Relaxed structures: Fd-3m LuIr2(100) on Fm-3m Cu(100)

2 cells of LuIr2(100) on 9 of Cu(100), with [010] along [011]; the film is strained by +1.9% and +1.9% in the plane and −2.1% along its normal. The learned potential PET-MAD placed the film on the substrate, for up to three pairs of terminations. DFT then relaxed up to 6 Å on each side of the interface, with the rest of the substrate held and the rest of the film rigid, and the same atoms of each slab alone.

The interface (63 Cu, 28 Ir and 14 Lu atoms), relaxed in r2SCAN+rVV10:
105
Lattice="7.5718 0 0 0 7.5718 0 0 0 38.4" pbc="T T F"
Cu 0 2.523 7.219
Cu 2.524 2.523 7.219
Cu 5.048 2.523 7.219
Cu 0 5.047 7.219
Cu 2.524 5.047 7.219
Cu 5.048 5.047 7.219
Cu 0 7.57 7.219
Cu 2.524 7.57 7.219
Cu 5.048 7.57 7.219
Cu 1.261 1.261 8.937
Cu 3.785 1.261 8.937
Cu 6.309 1.261 8.937
Cu 1.261 3.784 8.937
Cu 3.785 3.784 8.937
Cu 6.309 3.784 8.937
Cu 1.261 6.308 8.937
Cu 3.785 6.308 8.937
Cu 6.309 6.308 8.937
Cu 0.001 0.001 10.715
Cu 2.525 0.001 10.715
Cu 5.048 0.001 10.715
Cu 0.001 2.525 10.715
Cu 2.525 2.525 10.715
Cu 5.048 2.525 10.715
Cu 0.001 5.049 10.715
Cu 2.525 5.049 10.715
Cu 5.048 5.049 10.715
Cu 1.262 1.262 12.469
Cu 3.786 1.262 12.469
Cu 6.31 1.262 12.469
Cu 1.262 3.786 12.469
Cu 3.786 3.786 12.469
Cu 6.31 3.786 12.469
Cu 1.262 6.31 12.469
Cu 3.786 6.31 12.469
Cu 6.31 6.31 12.469
Cu 2.524 0 14.229
Cu 7.557 2.538 14.24
Cu 5.064 5.032 14.24
Cu 0.002 0.015 14.261
Cu 2.509 2.522 14.261
Cu 5.021 2.497 14.255
Cu 2.539 5.049 14.26
Cu 0.026 5.074 14.255
Cu 5.046 7.557 14.26
Cu 1.209 1.312 16
Cu 6.245 1.27 16.024
Cu 3.796 3.723 16.024
Cu 1.254 3.849 16.022
Cu 6.311 3.785 15.985
Cu 3.837 6.259 15.996
Cu 6.374 6.301 16.024
Cu 3.694 1.171 16.067
Cu 1.353 6.4 16.067
Cu 0.015 0.263 17.792
Cu 4.918 2.395 17.754
Cu 2.257 2.508 17.789
Cu 2.793 5.068 17.79
Cu 0.132 5.174 17.751
Cu 5.026 7.304 17.79
Cu 7.365 2.728 17.908
Cu 5.257 4.842 17.906
Cu 2.521 0.002 17.991
Ir 5.594 1.052 19.779
Ir 3.577 3.053 19.784
Ir 1.471 4.501 19.779
Ir 7.029 6.506 19.78
Lu 0.757 1.761 20.416
Lu 4.291 5.796 20.416
Ir 3.49 0.959 21.38
Ir 1.559 6.596 21.38
Ir 5.397 2.861 21.542
Ir 7.227 4.692 21.54
Lu 2.525 3.778 22.389
Lu 6.311 7.564 22.387
Ir 1.566 0.95 23.207
Ir 3.483 6.606 23.208
Ir 7.28 2.81 23.306
Ir 5.341 4.747 23.304
Lu 4.404 1.87 24.161
Lu 0.647 5.686 24.16
Ir 7.257 0.937 25.097
Ir 1.58 2.831 25.096
Ir 3.471 4.723 25.097
Ir 5.366 6.617 25.096
Lu 6.311 3.777 26.007
Lu 2.525 7.563 26.007
Ir 5.362 0.937 26.927
Ir 3.478 2.834 26.926
Ir 1.576 4.723 26.927
Ir 7.263 6.62 26.926
Lu 0.631 1.879 27.793
Lu 4.416 5.664 27.793
Ir 3.454 0.923 28.747
Ir 7.24 4.709 28.747
Ir 5.376 2.834 28.761
Ir 1.59 6.62 28.761
Lu 2.521 3.772 29.527
Lu 6.307 7.558 29.527
Ir 1.497 1.012 30.525
Ir 7.344 2.752 30.521
Ir 5.283 4.798 30.525
Ir 3.558 6.538 30.521
Lu 4.4 1.868 31.262
Lu 0.614 5.654 31.262

The strained slab of Fd-3m LuIr2(100) alone (28 Ir and 14 Lu atoms), relaxed in r2SCAN+rVV10:
42
Lattice="7.5718 0 0 0 7.5718 0 0 0 25.6" pbc="T T F"
Ir 5.436 0.866 7.097
Ir 3.394 2.902 7.096
Ir 1.65 4.652 7.097
Ir 7.18 6.688 7.096
Lu 0.629 1.884 7.722
Lu 4.415 5.67 7.722
Ir 3.455 0.926 8.744
Ir 5.373 2.844 8.746
Ir 7.241 4.712 8.745
Ir 1.588 6.63 8.745
Lu 2.522 3.777 9.602
Lu 6.308 7.563 9.602
Ir 1.537 0.976 10.492
Ir 7.295 2.792 10.489
Ir 5.322 4.762 10.492
Ir 3.509 6.578 10.489
Lu 4.415 1.886 11.415
Lu 0.629 5.671 11.415
Ir 7.252 0.938 12.357
Ir 1.575 2.832 12.356
Ir 3.466 4.724 12.357
Ir 5.361 6.618 12.356
Lu 6.306 3.779 13.267
Lu 2.521 7.565 13.267
Ir 5.357 0.938 14.187
Ir 3.473 2.835 14.186
Ir 1.571 4.724 14.187
Ir 7.259 6.621 14.186
Lu 0.626 1.88 15.053
Lu 4.412 5.666 15.053
Ir 3.449 0.925 16.007
Ir 5.371 2.835 16.02
Ir 7.235 4.711 16.007
Ir 1.585 6.621 16.02
Lu 2.516 3.774 16.786
Lu 6.302 7.56 16.786
Ir 1.492 1.014 17.785
Ir 7.339 2.754 17.781
Ir 5.278 4.8 17.785
Ir 3.553 6.54 17.781
Lu 4.395 1.87 18.522
Lu 0.609 5.656 18.522

The interface (63 Cu, 28 Ir and 14 Lu atoms), relaxed in r2SCAN+rVV10:
105
Lattice="7.5718 0 0 0 7.5718 0 0 0 38.4" pbc="T T F"
Cu 0 2.523 7.176
Cu 2.524 2.523 7.176
Cu 5.048 2.523 7.176
Cu 0 5.047 7.176
Cu 2.524 5.047 7.176
Cu 5.048 5.047 7.176
Cu 0 7.57 7.176
Cu 2.524 7.57 7.176
Cu 5.048 7.57 7.176
Cu 1.261 1.261 8.894
Cu 3.785 1.261 8.894
Cu 6.309 1.261 8.894
Cu 1.261 3.784 8.894
Cu 3.785 3.784 8.894
Cu 6.309 3.784 8.894
Cu 1.261 6.308 8.894
Cu 3.785 6.308 8.894
Cu 6.309 6.308 8.894
Cu 0.001 0.001 10.672
Cu 2.525 0.001 10.672
Cu 5.048 0.001 10.672
Cu 0.001 2.525 10.672
Cu 2.525 2.525 10.672
Cu 5.048 2.525 10.672
Cu 0.001 5.049 10.672
Cu 2.525 5.049 10.672
Cu 5.048 5.049 10.672
Cu 1.262 1.262 12.426
Cu 3.786 1.262 12.426
Cu 6.31 1.262 12.426
Cu 1.262 3.786 12.426
Cu 3.786 3.786 12.426
Cu 6.31 3.786 12.426
Cu 1.262 6.31 12.426
Cu 3.786 6.31 12.426
Cu 6.31 6.31 12.426
Cu 0.003 2.526 14.224
Cu 2.559 2.526 14.216
Cu 5.016 2.523 14.216
Cu 0.003 5.082 14.216
Cu 2.565 5.089 14.219
Cu 5.027 5.07 14.208
Cu 5.008 7.532 14.219
Cu 7.571 7.54 14.216
Cu 2.546 7.551 14.208
Cu 1.308 1.221 15.92
Cu 6.256 1.208 15.863
Cu 1.323 3.847 15.867
Cu 6.269 3.832 15.92
Cu 3.757 1.152 16.024
Cu 3.822 3.895 16.022
Cu 1.369 6.345 16.023
Cu 6.199 6.281 16.023
Cu 3.784 6.308 16.368
Cu 0.006 2.53 17.397
Cu 5.043 2.43 17.56
Cu 2.541 2.618 17.56
Cu 0.092 5.064 17.561
Cu 7.476 7.566 17.559
Cu 2.355 0.176 18.085
Cu 5.223 4.881 18.088
Cu 2.828 5.355 18.718
Cu 4.764 7.293 18.706
Ir 1.09 3.613 19.349
Ir 6.507 1.458 19.354
Lu 3.798 2.541 19.984
Lu 0.012 6.327 19.984
Ir 4.697 5.427 20.676
Ir 2.891 7.232 20.671
Ir 0.957 1.598 20.936
Ir 6.63 3.495 20.92
Lu 5.638 0.597 21.797
Lu 1.957 4.488 21.794
Ir 2.935 1.495 22.614
Ir 4.663 3.588 22.612
Ir 6.54 5.463 22.61
Ir 1.06 7.193 22.616
Lu 0.013 2.542 23.523
Lu 3.8 6.327 23.613
Ir 2.802 3.444 24.434
Ir 6.68 7.322 24.435
Ir 4.78 1.658 24.456
Ir 0.897 5.347 24.456
Lu 1.914 0.641 25.359
Lu 5.7 4.427 25.359
Ir 6.647 1.588 26.268
Ir 0.967 3.48 26.268
Ir 2.861 5.374 26.268
Ir 4.753 7.266 26.268
Lu 3.768 2.572 27.181
Lu 7.554 6.358 27.181
Ir 0.985 1.571 28.085
Ir 6.652 3.466 28.142
Ir 4.771 5.357 28.085
Ir 2.866 7.251 28.142
Lu 5.611 0.724 28.927
Lu 1.825 4.51 28.927
Ir 2.884 1.663 29.874
Ir 4.673 3.452 29.874
Ir 6.67 5.449 29.874
Ir 0.887 7.238 29.874
Lu 0.002 2.544 30.731
Lu 3.788 6.33 30.731
Ir 6.319 0.011 31.323
Ir 2.533 3.796 31.323

The strained slab of Fd-3m LuIr2(100) alone (28 Ir and 14 Lu atoms), relaxed in r2SCAN+rVV10:
42
Lattice="7.5718 0 0 0 7.5718 0 0 0 25.6" pbc="T T F"
Ir 6.369 1.319 6.845
Ir 2.583 5.105 6.845
Lu 3.777 2.528 7.427
Lu 7.563 6.315 7.427
Ir 0.911 1.635 8.303
Ir 6.671 3.435 8.314
Ir 4.697 5.421 8.303
Ir 2.886 7.221 8.314
Lu 5.611 0.579 9.218
Lu 1.825 4.365 9.218
Ir 2.886 1.64 10.017
Ir 4.744 3.506 10.039
Ir 6.672 5.426 10.017
Ir 0.958 7.292 10.039
Lu 7.555 2.517 10.984
Lu 3.769 6.303 10.984
Ir 4.739 1.639 11.925
Ir 2.871 3.499 11.911
Ir 0.953 5.425 11.925
Ir 6.657 7.285 11.911
Lu 1.927 0.664 12.796
Lu 5.713 4.45 12.796
Ir 6.66 1.611 13.704
Ir 0.98 3.503 13.705
Ir 2.874 5.397 13.704
Ir 4.766 7.289 13.705
Lu 3.781 2.595 14.618
Lu 7.566 6.381 14.618
Ir 0.998 1.594 15.522
Ir 4.783 5.379 15.522
Ir 6.664 3.488 15.579
Ir 2.878 7.274 15.579
Lu 5.624 0.747 16.363
Lu 1.838 4.533 16.363
Ir 2.897 1.686 17.311
Ir 4.686 3.475 17.311
Ir 6.683 5.472 17.311
Ir 0.9 7.261 17.311
Lu 0.015 2.567 18.168
Lu 3.801 6.353 18.168
Ir 6.332 0.033 18.759
Ir 2.546 3.819 18.759

The interface (63 Cu, 28 Ir and 14 Lu atoms), relaxed in r2SCAN+rVV10:
105
Lattice="7.5718 0 0 0 7.5718 0 0 0 38.4" pbc="T T F"
Cu 0 2.523 7.372
Cu 2.524 2.523 7.372
Cu 5.048 2.523 7.372
Cu 0 5.047 7.372
Cu 2.524 5.047 7.372
Cu 5.048 5.047 7.372
Cu 0 7.57 7.372
Cu 2.524 7.57 7.372
Cu 5.048 7.57 7.372
Cu 1.261 1.261 9.09
Cu 3.785 1.261 9.09
Cu 6.309 1.261 9.09
Cu 1.261 3.784 9.09
Cu 3.785 3.784 9.09
Cu 6.309 3.784 9.09
Cu 1.261 6.308 9.09
Cu 3.785 6.308 9.09
Cu 6.309 6.308 9.09
Cu 0.001 0.001 10.868
Cu 2.525 0.001 10.868
Cu 5.048 0.001 10.868
Cu 0.001 2.525 10.868
Cu 2.525 2.525 10.868
Cu 5.048 2.525 10.868
Cu 0.001 5.049 10.868
Cu 2.525 5.049 10.868
Cu 5.048 5.049 10.868
Cu 1.262 1.262 12.622
Cu 3.786 1.262 12.622
Cu 6.31 1.262 12.622
Cu 1.262 3.786 12.622
Cu 3.786 3.786 12.622
Cu 6.31 3.786 12.622
Cu 1.262 6.31 12.622
Cu 3.786 6.31 12.622
Cu 6.31 6.31 12.622
Cu 5.045 5.048 14.345
Cu 5.043 0.044 14.392
Cu 0.063 0.062 14.423
Cu 2.462 2.461 14.42
Cu 5.053 2.478 14.394
Cu 7.568 2.526 14.444
Cu 0.042 5.045 14.391
Cu 2.477 5.055 14.395
Cu 2.526 7.568 14.447
Cu 3.736 3.738 15.951
Cu 6.354 6.357 15.954
Cu 6.253 3.845 16.125
Cu 3.842 6.256 16.13
Cu 3.753 1.186 16.291
Cu 6.354 1.328 16.296
Cu 1.183 3.749 16.282
Cu 1.325 6.351 16.304
Cu 1.268 1.265 16.379
Cu 4.777 2.735 17.784
Cu 2.721 4.76 17.79
Cu 7.334 5.338 17.817
Cu 5.355 7.347 17.823
Cu 5.022 5.043 18.02
Cu 7.287 2.827 18.126
Cu 2.832 7.281 18.132
Cu 0.253 0.255 18.476
Cu 2.294 2.295 18.464
Lu 5.049 1.291 19.811
Lu 1.278 5.099 19.811
Ir 5.989 4.164 20.243
Ir 4.152 6 20.256
Ir 2.159 0.411 20.429
Ir 0.394 2.175 20.431
Lu 3.171 3.2 21.406
Lu 6.941 6.969 21.407
Ir 4.105 0.297 22.212
Ir 6.012 2.301 22.201
Ir 0.274 4.129 22.204
Ir 2.278 6.036 22.209
Lu 5.061 5.082 23.126
Lu 1.274 1.297 23.182
Ir 6.029 0.361 23.993
Ir 4.094 2.241 23.993
Ir 2.213 4.113 23.993
Ir 0.334 6.05 23.993
Lu 6.954 3.19 24.939
Lu 3.168 6.976 24.939
Ir 0.33 0.351 25.848
Ir 2.221 2.243 25.849
Ir 4.116 4.137 25.848
Ir 6.007 6.029 25.849
Lu 5.064 1.293 26.765
Lu 1.278 5.079 26.765
Ir 2.21 0.365 27.682
Ir 0.347 2.225 27.691
Ir 5.996 4.151 27.682
Ir 4.133 6.011 27.691
Lu 3.171 3.181 28.602
Lu 6.957 6.967 28.602
Ir 4.102 0.338 29.473
Ir 6.014 2.248 29.462
Ir 0.316 4.124 29.473
Ir 2.228 6.034 29.462
Lu 1.281 1.289 30.463
Lu 5.067 5.075 30.463
Ir 6.086 0.269 31.111
Ir 4.032 2.32 31.126
Ir 2.3 4.055 31.111
Ir 0.246 6.106 31.126

The strained slab of Fd-3m LuIr2(100) alone (28 Ir and 14 Lu atoms), relaxed in r2SCAN+rVV10:
42
Lattice="7.5718 0 0 0 7.5718 0 0 0 25.6" pbc="T T F"
Lu 4.768 1.004 7.063
Lu 1.06 4.869 7.077
Ir 2.13 0.419 7.853
Ir 0.424 2.187 7.855
Ir 5.948 4.237 7.855
Ir 4.177 5.939 7.852
Lu 3.128 3.148 8.856
Lu 6.91 6.937 8.858
Ir 5.905 2.145 9.423
Ir 2.116 5.928 9.468
Ir 4.02 0.256 9.668
Ir 0.238 4.047 9.682
Lu 1.254 1.281 10.567
Lu 5.042 5.063 10.567
Ir 6.006 0.366 11.424
Ir 4.128 2.241 11.426
Ir 2.217 4.147 11.438
Ir 0.337 6.024 11.44
Lu 6.951 3.188 12.346
Lu 3.165 6.974 12.346
Ir 0.327 0.349 13.255
Ir 2.218 2.241 13.256
Ir 4.113 4.135 13.255
Ir 6.004 6.027 13.256
Lu 5.061 1.291 14.171
Lu 1.275 5.076 14.171
Ir 2.207 0.362 15.088
Ir 0.344 2.223 15.098
Ir 5.993 4.148 15.088
Ir 4.13 6.008 15.098
Lu 3.168 3.179 16.008
Lu 6.954 6.965 16.008
Ir 4.099 0.335 16.879
Ir 6.011 2.245 16.869
Ir 0.313 4.121 16.879
Ir 2.225 6.031 16.869
Lu 1.278 1.287 17.869
Lu 5.064 5.073 17.869
Ir 6.083 0.267 18.517
Ir 4.029 2.317 18.532
Ir 2.298 4.053 18.517
Ir 0.243 6.103 18.532
